Relaxed structures: Pm-3m PdCu3(100) on P-6m2 WC(10-10)

5 cells of PdCu3(100) on 8 of WC(10-10), with [02-1] along [1-213]; the film is strained by +0.2% and −2.2% in the plane and +1.4% along its normal. The learned potential PET-MAD placed the film on the substrate, for up to three pairs of terminations. DFT then relaxed up to 6 Å on each side of the interface, with the rest of the substrate held and the rest of the film rigid, and the same atoms of each slab alone.

The interface (40 C, 60 Cu, 20 Pd and 40 W atoms), relaxed in r2SCAN+rVV10:
160
Lattice="5.6658 5.8098 0 -5.6658 5.8098 0 0 0 38.4" pbc="T T F"
W -0.002 2.905 6.505
W 2.83 2.905 6.505
W -2.835 5.809 6.505
W -0.002 5.809 6.505
W 2.83 5.809 6.505
W 5.663 5.809 6.505
W -0.002 8.714 6.505
W 2.83 8.714 6.505
C 1.413 1.452 7.232
C -1.42 4.357 7.232
C 1.413 4.357 7.232
C 4.246 4.357 7.232
C -1.42 7.262 7.232
C 1.413 7.262 7.232
C 4.246 7.262 7.232
C 1.413 10.167 7.232
W -0.001 1.452 8.937
W -2.834 4.357 8.937
W -0.002 4.357 8.937
W 2.831 4.357 8.937
W -2.834 7.262 8.937
W -0.001 7.262 8.937
W 2.831 7.262 8.937
W -0.001 10.167 8.937
C -1.421 2.905 9.793
C 1.411 2.905 9.793
C -4.254 5.81 9.793
C -1.421 5.81 9.793
C 1.411 5.81 9.793
C 4.244 5.81 9.793
C -1.422 8.715 9.793
C 1.411 8.715 9.793
W 0 0 11.467
W -2.833 2.905 11.467
W 0 2.905 11.467
W 2.833 2.905 11.467
W -2.833 5.81 11.467
W 0 5.81 11.467
W 2.833 5.81 11.467
W 0 8.715 11.467
C -1.416 1.453 12.305
C 1.416 1.452 12.305
C -4.249 4.357 12.305
C -1.416 4.357 12.305
C 1.416 4.357 12.305
C 4.249 4.357 12.305
C -1.416 7.262 12.305
C 1.416 7.262 12.305
W 0.001 1.455 13.983
W -2.834 4.355 13.981
W 0.002 4.359 13.982
W 2.832 4.356 13.981
W -2.834 7.26 13.982
W 0.001 7.263 13.985
W 2.831 7.261 13.985
W 0.001 10.168 13.981
C -1.414 2.901 14.813
C 1.42 2.903 14.825
C -4.254 5.811 14.825
C -1.419 5.813 14.812
C 1.414 5.812 14.83
C 4.246 5.812 14.811
C -1.413 8.712 14.811
C 1.418 8.712 14.831
W -2.829 2.907 16.5
W -0.004 2.909 16.499
W -2.829 5.804 16.497
W -0.004 5.808 16.499
W 2.836 5.799 16.501
W 5.662 5.81 16.495
W -2.829 8.715 16.494
W -0.003 8.724 16.502
C -1.417 4.357 17.133
C 4.249 4.357 17.131
C -1.418 1.457 17.239
C -1.418 7.254 17.238
C 1.419 4.356 17.253
C -4.247 7.262 17.285
C 1.418 7.262 17.313
C 1.407 10.168 17.255
Cu 3.065 6.982 18.914
Cu -0.289 7.528 18.924
Cu -0.284 1.891 18.956
Cu 1.843 3.161 18.959
Cu -1.446 4.35 19.031
Cu 4.211 4.345 19.034
Cu -4.739 5.518 18.973
Cu 1.087 5.456 18.972
Cu -2.61 6.805 18.951
Cu 1.7 9.042 18.965
Pd 4.772 6.097 20.832
Pd 1.389 7.25 20.848
Pd -2.002 8.402 20.834
Cu 1.386 1.438 20.862
Cu -2.021 2.628 20.871
Pd 0.257 3.753 20.853
Pd -3.146 4.934 20.855
Cu 2.537 4.918 20.898
Cu -0.869 6.062 20.869
Cu 0.236 9.578 20.89
Cu -0.317 2.023 22.701
Cu 1.963 3.173 22.7
Cu -1.445 4.344 22.706
Cu 4.221 4.344 22.705
Cu -4.856 5.515 22.698
Cu 0.821 5.505 22.705
Cu -2.575 6.665 22.701
Cu 3.088 6.671 22.705
Cu -0.313 7.827 22.703
Cu 1.952 8.993 22.706
Cu 1.387 1.439 24.547
Cu -2.013 2.601 24.547
Pd 0.254 3.763 24.547
Pd -3.146 4.925 24.547
Cu 2.52 4.925 24.547
Cu -0.879 6.087 24.547
Pd 4.786 6.087 24.547
Pd 1.387 7.249 24.547
Pd -2.013 8.411 24.547
Cu 0.254 9.573 24.547
Cu -0.313 2.02 26.405
Cu 1.954 3.182 26.405
Cu -1.446 4.344 26.405
Cu 4.22 4.344 26.405
Cu -4.845 5.506 26.405
Cu 0.82 5.506 26.405
Cu -2.579 6.668 26.405
Cu 3.087 6.668 26.405
Cu -0.313 7.83 26.405
Cu 1.953 8.992 26.405
Cu 1.385 1.439 28.23
Cu -2.014 2.601 28.23
Pd 0.254 3.763 28.235
Pd -3.145 4.925 28.235
Cu 2.519 4.925 28.23
Cu -0.881 6.087 28.23
Pd 4.787 6.087 28.235
Pd 1.388 7.248 28.235
Pd -2.012 8.411 28.235
Cu 0.252 9.573 28.23
Cu -0.316 2.022 30.077
Cu 1.952 3.185 30.083
Cu -1.448 4.347 30.083
Cu 4.217 4.346 30.077
Cu -4.847 5.509 30.083
Cu 0.817 5.507 30.077
Cu -2.582 6.669 30.077
Cu 3.085 6.671 30.083
Cu -0.314 7.833 30.083
Cu 1.95 8.993 30.077
Cu 1.384 1.441 31.785
Cu -2.015 2.603 31.785
Cu 2.517 4.927 31.785
Cu -0.882 6.089 31.785
Cu 0.251 9.575 31.785
Pd 0.251 3.765 31.948
Pd -3.149 4.927 31.948
Pd 4.783 6.089 31.948
Pd 1.384 7.251 31.948
Pd -2.016 8.413 31.948

The strained slab of Pm-3m PdCu3(100) alone (60 Cu and 20 Pd atoms), relaxed in r2SCAN+rVV10:
80
Lattice="5.6658 5.8098 0 -5.6658 5.8098 0 0 0 25.92" pbc="T T F"
Cu -0.317 2.016 6.535
Cu 1.95 3.182 6.523
Cu -1.45 4.342 6.522
Cu 4.215 4.342 6.535
Cu -4.851 5.502 6.521
Cu 0.82 5.497 6.535
Cu -2.589 6.667 6.535
Cu 3.083 6.662 6.522
Cu -0.317 7.824 6.518
Cu 1.951 8.99 6.535
Cu 1.384 1.437 8.328
Cu -2.015 2.597 8.326
Pd 0.25 3.76 8.325
Pd -3.147 4.923 8.323
Cu 2.519 4.92 8.329
Cu -0.882 6.084 8.323
Pd 4.785 6.083 8.324
Pd 1.384 7.245 8.321
Pd -2.013 8.407 8.323
Cu 0.252 9.569 8.323
Cu -0.317 2.018 10.175
Cu 1.951 3.18 10.172
Cu -1.451 4.338 10.173
Cu 4.218 4.341 10.175
Cu -4.846 5.503 10.174
Cu 0.815 5.505 10.174
Cu -2.58 6.666 10.175
Cu 3.084 6.665 10.172
Cu -0.313 7.828 10.172
Cu 1.949 8.991 10.173
Cu 1.388 1.437 12.001
Cu -2.012 2.599 12.001
Pd 0.254 3.761 12.001
Pd -3.145 4.923 12.001
Cu 2.521 4.923 12.001
Cu -0.879 6.085 12.001
Pd 4.787 6.085 12.001
Pd 1.388 7.247 12.001
Pd -2.012 8.409 12.001
Cu 0.255 9.571 12.001
Cu -0.312 2.018 13.859
Cu 1.954 3.18 13.859
Cu -1.445 4.342 13.859
Cu 4.221 4.342 13.859
Cu -4.845 5.504 13.859
Cu 0.821 5.504 13.859
Cu -2.578 6.666 13.859
Cu 3.087 6.666 13.859
Cu -0.312 7.828 13.859
Cu 1.954 8.99 13.859
Cu 1.386 1.437 15.684
Cu -2.013 2.599 15.684
Pd 0.255 3.76 15.689
Pd -3.144 4.922 15.689
Cu 2.519 4.923 15.684
Cu -0.88 6.085 15.684
Pd 4.788 6.084 15.689
Pd 1.388 7.246 15.689
Pd -2.011 8.408 15.689
Cu 0.253 9.571 15.684
Cu -0.315 2.019 17.531
Cu 1.953 3.183 17.537
Cu -1.447 4.345 17.537
Cu 4.218 4.343 17.531
Cu -4.846 5.507 17.537
Cu 0.818 5.505 17.531
Cu -2.581 6.667 17.531
Cu 3.086 6.669 17.537
Cu -0.314 7.831 17.537
Cu 1.951 8.991 17.531
Cu 1.385 1.439 19.239
Cu -2.015 2.601 19.239
Cu 2.518 4.925 19.239
Cu -0.881 6.087 19.239
Cu 0.252 9.572 19.239
Pd 0.251 3.763 19.402
Pd -3.148 4.925 19.402
Pd 4.784 6.087 19.402
Pd 1.385 7.248 19.402
Pd -2.015 8.41 19.402

The interface (40 C, 60 Cu, 20 Pd and 40 W atoms), relaxed in r2SCAN+rVV10:
160
Lattice="5.6658 5.8098 0 -5.6658 5.8098 0 0 0 40.32" pbc="T T F"
W -0.002 2.905 7.442
W 2.83 2.905 7.442
W -2.835 5.809 7.442
W -0.002 5.809 7.442
W 2.83 5.809 7.442
W 5.663 5.809 7.442
W -0.002 8.714 7.442
W 2.83 8.714 7.442
C 1.413 1.452 8.168
C -1.42 4.357 8.168
C 1.413 4.357 8.168
C 4.246 4.357 8.168
C -1.42 7.262 8.168
C 1.413 7.262 8.168
C 4.246 7.262 8.168
C 1.413 10.167 8.168
W -0.001 1.452 9.873
W -2.834 4.357 9.873
W -0.002 4.357 9.873
W 2.831 4.357 9.873
W -2.834 7.262 9.873
W -0.001 7.262 9.873
W 2.831 7.262 9.873
W -0.001 10.167 9.873
C -1.421 2.905 10.729
C 1.411 2.905 10.729
C -4.254 5.81 10.729
C -1.421 5.81 10.729
C 1.411 5.81 10.729
C 4.244 5.81 10.729
C -1.422 8.715 10.729
C 1.411 8.715 10.729
W 0 0 12.403
W -2.833 2.905 12.403
W 0 2.905 12.403
W 2.833 2.905 12.403
W -2.833 5.81 12.403
W 0 5.81 12.403
W 2.833 5.81 12.403
W 0 8.715 12.403
C -1.416 1.453 13.242
C 1.416 1.452 13.242
C -4.249 4.357 13.242
C -1.416 4.357 13.242
C 1.416 4.357 13.242
C 4.249 4.357 13.242
C -1.416 7.262 13.242
C 1.416 7.262 13.242
W 0.001 1.457 14.917
W -2.833 4.359 14.922
W 0 4.357 14.922
W 2.834 4.356 14.922
W -2.833 7.262 14.925
W 0 7.257 14.917
W 2.833 7.262 14.917
W 0 10.167 14.917
C -1.417 2.902 15.755
C 1.414 2.911 15.76
C -4.249 5.809 15.758
C -1.414 5.803 15.76
C 1.418 5.812 15.755
C 4.258 5.809 15.754
C -1.417 8.714 15.758
C 1.409 8.716 15.753
W -2.83 2.902 17.425
W 0 2.903 17.445
W 0.001 5.81 17.445
W 2.83 5.812 17.425
W 5.657 5.807 17.434
W 0.01 8.716 17.433
W 2.833 2.912 17.453
W -2.832 5.802 17.452
C 1.419 1.458 18.073
C -1.418 7.255 18.073
C 1.429 7.256 18.141
C 4.236 7.268 18.144
C -1.421 4.331 18.201
C 1.422 4.382 18.2
C -1.393 10.145 18.176
C 1.394 10.188 18.181
Cu -0.008 4.348 19.854
Pd -0.012 10.154 19.88
Pd 1.199 1.976 20.007
Pd -2.215 3.193 20.026
Pd 2.205 5.491 20.026
Pd -1.216 6.712 20.005
Cu 4.512 6.691 20.015
Cu 1.141 7.806 20.015
Cu -3.419 5.434 20.116
Cu -2.265 9.056 20.131
Cu -0.542 2.596 21.881
Cu 1.662 3.769 21.892
Cu -1.679 4.917 21.891
Cu 3.971 4.955 21.87
Cu -5.122 6.064 21.876
Cu 0.528 6.089 21.879
Cu -2.841 7.244 21.915
Cu 2.826 7.247 21.873
Cu -0.555 8.43 21.876
Cu 1.681 9.542 21.867
Pd 1.126 2.012 23.734
Pd -2.271 3.176 23.721
Cu -0.007 4.342 23.744
Cu -3.404 5.494 23.728
Pd 2.256 5.509 23.721
Pd -1.14 6.672 23.733
Cu 4.527 6.667 23.735
Cu 1.125 7.827 23.734
Cu -2.276 8.999 23.727
Pd -0.006 10.152 23.731
Cu -0.574 2.599 25.581
Cu 1.693 3.761 25.581
Cu -1.707 4.923 25.581
Cu 3.959 4.923 25.581
Cu -5.106 6.085 25.581
Cu 0.56 6.085 25.581
Cu -2.84 7.247 25.581
Cu 2.826 7.247 25.581
Cu -0.574 8.409 25.581
Cu 1.693 9.571 25.581
Pd 1.126 2.018 27.439
Pd -2.273 3.18 27.439
Cu -0.007 4.342 27.439
Cu -3.406 5.504 27.439
Pd 2.259 5.504 27.439
Pd -1.14 6.666 27.439
Cu 4.526 6.666 27.439
Cu 1.126 7.828 27.439
Cu -2.273 8.99 27.439
Pd -0.007 10.152 27.439
Cu -0.576 2.597 29.269
Cu 1.69 3.76 29.267
Cu -1.709 4.922 29.267
Cu 3.956 4.92 29.269
Cu -5.109 6.084 29.267
Cu 0.557 6.082 29.269
Cu -2.843 7.244 29.269
Cu 2.823 7.246 29.267
Cu -0.576 8.408 29.267
Cu 1.69 9.568 29.269
Pd 1.123 2.018 31.12
Pd -2.276 3.179 31.12
Cu -0.009 4.341 31.11
Cu -3.409 5.503 31.11
Pd 2.257 5.503 31.12
Pd -1.143 6.665 31.12
Cu 4.523 6.665 31.11
Cu 1.124 7.827 31.11
Cu -2.276 8.989 31.11
Pd -0.01 10.151 31.12
Cu -0.577 2.599 32.92
Cu 1.689 3.761 32.906
Cu -1.71 4.923 32.906
Cu 3.955 4.923 32.92
Cu -5.11 6.085 32.906
Cu 0.556 6.085 32.92
Cu -2.844 7.247 32.92
Cu 2.822 7.247 32.906
Cu -0.577 8.409 32.906
Cu 1.689 9.57 32.92

The strained slab of Pm-3m PdCu3(100) alone (60 Cu and 20 Pd atoms), relaxed in r2SCAN+rVV10:
80
Lattice="5.6658 5.8098 0 -5.6658 5.8098 0 0 0 25.92" pbc="T T F"
Pd 1.129 2.015 6.52
Pd -2.272 3.177 6.519
Pd 2.261 5.502 6.519
Pd -1.139 6.664 6.52
Pd -0.005 10.15 6.52
Cu -0.005 4.34 6.653
Cu -3.404 5.501 6.655
Cu 4.528 6.664 6.654
Cu 1.127 7.826 6.654
Cu -2.272 8.988 6.656
Cu -0.571 2.597 8.366
Cu 1.694 3.759 8.372
Cu -1.704 4.92 8.372
Cu 3.961 4.921 8.367
Cu -5.104 6.083 8.373
Cu 0.562 6.082 8.366
Cu -2.838 7.244 8.367
Cu 2.828 7.245 8.372
Cu -0.571 8.406 8.373
Cu 1.695 9.568 8.367
Pd 1.128 2.016 10.228
Pd -2.271 3.178 10.228
Cu -0.005 4.34 10.223
Cu -3.404 5.502 10.222
Pd 2.261 5.502 10.228
Pd -1.138 6.664 10.228
Cu 4.528 6.664 10.222
Cu 1.129 7.826 10.222
Cu -2.271 8.988 10.222
Pd -0.005 10.149 10.228
Cu -0.571 2.597 12.063
Cu 1.695 3.759 12.063
Cu -1.704 4.921 12.063
Cu 3.962 4.921 12.063
Cu -5.104 6.083 12.063
Cu 0.562 6.083 12.063
Cu -2.837 7.245 12.063
Cu 2.829 7.245 12.063
Cu -0.571 8.407 12.063
Cu 1.695 9.569 12.063
Pd 1.129 2.016 13.922
Pd -2.271 3.178 13.922
Cu -0.004 4.34 13.922
Cu -3.404 5.502 13.922
Pd 2.262 5.502 13.922
Pd -1.138 6.664 13.922
Cu 4.528 6.664 13.922
Cu 1.129 7.826 13.922
Cu -2.271 8.988 13.922
Pd -0.004 10.15 13.922
Cu 1.693 3.758 15.749
Cu -1.706 4.92 15.749
Cu -5.106 6.082 15.749
Cu 2.826 7.244 15.749
Cu -0.573 8.406 15.749
Cu -0.574 2.594 15.751
Cu 3.959 4.918 15.751
Cu 0.559 6.08 15.751
Cu -2.84 7.242 15.751
Cu 1.692 9.566 15.751
Pd 1.126 2.015 17.603
Pd -2.273 3.177 17.603
Cu -0.007 4.339 17.592
Cu -3.406 5.501 17.592
Pd 2.259 5.501 17.603
Pd -1.14 6.663 17.603
Cu 4.526 6.663 17.592
Cu 1.126 7.825 17.592
Cu -2.273 8.987 17.592
Pd -0.007 10.149 17.603
Cu -0.575 2.596 19.402
Cu 1.692 3.759 19.389
Cu -1.708 4.92 19.389
Cu 3.958 4.92 19.402
Cu -5.107 6.082 19.389
Cu 0.558 6.082 19.402
Cu -2.841 7.244 19.402
Cu 2.825 7.244 19.389
Cu -0.575 8.406 19.389
Cu 1.692 9.568 19.402
